Relaxed structures from a DFT study of Ca on Ru's site at the coherent twin boundary on (111) in Ru (Fm-3m)

They can include metastable forms and reference structures, such as a clean host or a free molecule. Learned potentials proposed many of the starting structures, and made any amorphous part.

A guest at one site (CaRu191), relaxed in r2SCAN:
192
Lattice="8.0305 -4.6364 0 0 9.2729 0 0 0 34.8831" pbc="T T T"
Ru 4.015 -2.318 0.041
Ru 6.63 -2.211 0.041
Ca 0 0 0.041
Ru 2.801 0 0.041
Ru 5.354 0 0.041
Ru 6.63 2.211 0.041
Ru 4.015 2.318 0.041
Ru 1.401 2.426 0.041
Ru 0 4.636 0.041
Ru 2.677 4.636 0.041
Ru 5.229 4.636 0.041
Ru 1.401 6.847 0.041
Ru 5.403 -3.119 2.199
Ru 4.005 -0.787 2.249
Ru 6.709 -0.774 2.249
Ru 2.628 1.517 2.199
Ru 5.346 1.561 2.249
Ru 4.025 3.849 2.249
Ru 1.321 3.862 2.249
Ru 0 6.239 2.199
Ru 2.684 6.198 2.249
Ru 1.406 -0.812 2.354
Ru 0 1.623 2.354
Ru 6.625 3.825 2.354
Ru 6.697 -3.867 4.425
Ru 2.691 -1.554 4.411
Ru 5.357 -1.539 4.424
Ru 1.333 0.77 4.425
Ru 4.02 0.767 4.424
Ru 6.685 0.772 4.424
Ru 0 3.108 4.411
Ru 2.674 3.098 4.424
Ru 5.339 3.083 4.411
Ru 1.346 5.408 4.424
Ru 4.011 5.403 4.424
Ru 0 7.733 4.425
Ru 4.025 -2.324 6.645
Ru 0 0 6.646
Ru 5.354 0 6.62
Ru 4.006 2.313 6.645
Ru 0 4.647 6.645
Ru 2.677 4.636 6.62
Ru 6.688 -2.317 6.655
Ru 2.68 0.003 6.655
Ru 1.342 2.319 6.655
Ru 6.693 2.314 6.655
Ru 5.351 4.639 6.655
Ru 1.338 6.951 6.655
Ru 5.354 -3.091 8.78
Ru 1.338 -0.773 8.781
Ru 4.017 -0.773 8.778
Ru 6.692 -0.771 8.778
Ru 0 1.546 8.781
Ru 2.677 1.545 8.78
Ru 5.352 1.544 8.778
Ru 1.339 3.865 8.778
Ru 4.014 3.863 8.778
Ru 6.692 3.864 8.781
Ru 0 6.182 8.78
Ru 2.678 6.181 8.778
Ru 4.012 -2.316 10.912
Ru 6.694 -2.317 10.914
Ru 0 0 10.915
Ru 2.678 -0.002 10.914
Ru 5.354 0 10.907
Ru 1.337 2.32 10.914
Ru 4.019 2.32 10.912
Ru 6.69 2.319 10.914
Ru 0 4.632 10.912
Ru 2.677 4.636 10.907
Ru 5.353 4.634 10.914
Ru 1.341 6.955 10.914
Ru 6.691 -3.863 13.134
Ru 2.676 -1.545 13.133
Ru 5.353 -1.546 13.134
Ru 1.339 0.773 13.134
Ru 4.015 0.774 13.134
Ru 6.693 0.772 13.134
Ru 0 3.09 13.133
Ru 2.678 3.09 13.134
Ru 5.354 3.091 13.133
Ru 1.338 5.409 13.134
Ru 4.015 5.41 13.134
Ru 0 7.726 13.134
Ru 5.353 -3.091 15.295
Ru 1.338 -0.773 15.297
Ru 4.016 -0.772 15.296
Ru 6.692 -0.773 15.296
Ru 0 1.545 15.297
Ru 2.677 1.546 15.295
Ru 5.354 1.545 15.296
Ru 1.339 3.864 15.296
Ru 4.015 3.864 15.296
Ru 6.692 3.864 15.297
Ru 0 6.182 15.295
Ru 2.677 6.182 15.296
Ru 4.015 -2.318 17.482
Ru 6.692 -2.318 17.482
Ru 0 0 17.482
Ru 2.677 0 17.482
Ru 5.354 0 17.482
Ru 1.338 2.318 17.482
Ru 4.015 2.318 17.482
Ru 6.692 2.318 17.482
Ru 0 4.636 17.482
Ru 2.677 4.636 17.482
Ru 5.354 4.636 17.482
Ru 1.338 6.955 17.482
Ru 6.692 -3.864 19.668
Ru 2.677 -1.546 19.67
Ru 5.354 -1.545 19.669
Ru 1.338 0.773 19.668
Ru 4.016 0.772 19.669
Ru 6.692 0.773 19.669
Ru 0 3.091 19.67
Ru 2.677 3.091 19.669
Ru 5.353 3.091 19.67
Ru 1.339 5.409 19.669
Ru 4.015 5.409 19.669
Ru 0 7.728 19.668
Ru 5.354 -3.091 21.832
Ru 1.339 -0.773 21.831
Ru 4.015 -0.774 21.831
Ru 6.693 -0.772 21.831
Ru 0 1.546 21.831
Ru 2.676 1.545 21.832
Ru 5.353 1.546 21.831
Ru 1.338 3.864 21.831
Ru 4.015 3.863 21.831
Ru 6.691 3.863 21.831
Ru 0 6.183 21.832
Ru 2.678 6.183 21.831
Ru 0 0 24.05
Ru 4.019 -2.32 24.052
Ru 6.69 -2.319 24.051
Ru 2.678 0.002 24.051
Ru 5.354 0 24.058
Ru 1.341 2.318 24.051
Ru 4.012 2.316 24.052
Ru 6.694 2.317 24.051
Ru 0 4.641 24.052
Ru 2.677 4.636 24.058
Ru 5.353 4.638 24.051
Ru 1.337 6.953 24.051
Ru 6.692 -3.864 26.184
Ru 2.677 -1.545 26.185
Ru 5.352 -1.544 26.187
Ru 1.338 0.773 26.184
Ru 4.017 0.773 26.187
Ru 6.692 0.771 26.187
Ru 0 3.091 26.185
Ru 2.678 3.092 26.187
Ru 5.354 3.091 26.185
Ru 1.339 5.407 26.187
Ru 4.014 5.41 26.187
Ru 0 7.727 26.184
Ru 4.006 -2.313 28.32
Ru 6.693 -2.314 28.31
Ru 0 0 28.318
Ru 2.68 -0.003 28.31
Ru 5.354 0 28.345
Ru 1.338 2.322 28.31
Ru 4.025 2.324 28.32
Ru 6.688 2.317 28.31
Ru 0 4.625 28.32
Ru 2.677 4.636 28.345
Ru 5.351 4.634 28.31
Ru 1.342 6.953 28.31
Ru 1.333 -0.77 30.54
Ru 4.02 -0.767 30.541
Ru 6.685 -0.772 30.541
Ru 0 1.54 30.54
Ru 5.357 1.539 30.541
Ru 1.346 3.865 30.541
Ru 4.011 3.87 30.541
Ru 6.697 3.867 30.54
Ru 2.674 6.175 30.541
Ru 5.339 -3.083 30.553
Ru 2.691 1.554 30.553
Ru 0 6.165 30.553
Ru 6.625 -3.825 32.611
Ru 1.406 0.812 32.611
Ru 0 7.65 32.611
Ru 5.346 -1.561 32.716
Ru 4.005 0.787 32.716
Ru 6.709 0.774 32.716
Ru 2.684 3.075 32.716
Ru 1.321 5.411 32.716
Ru 4.025 5.423 32.716
Ru 2.628 -1.517 32.766
Ru 0 3.034 32.766
Ru 5.403 3.119 32.766
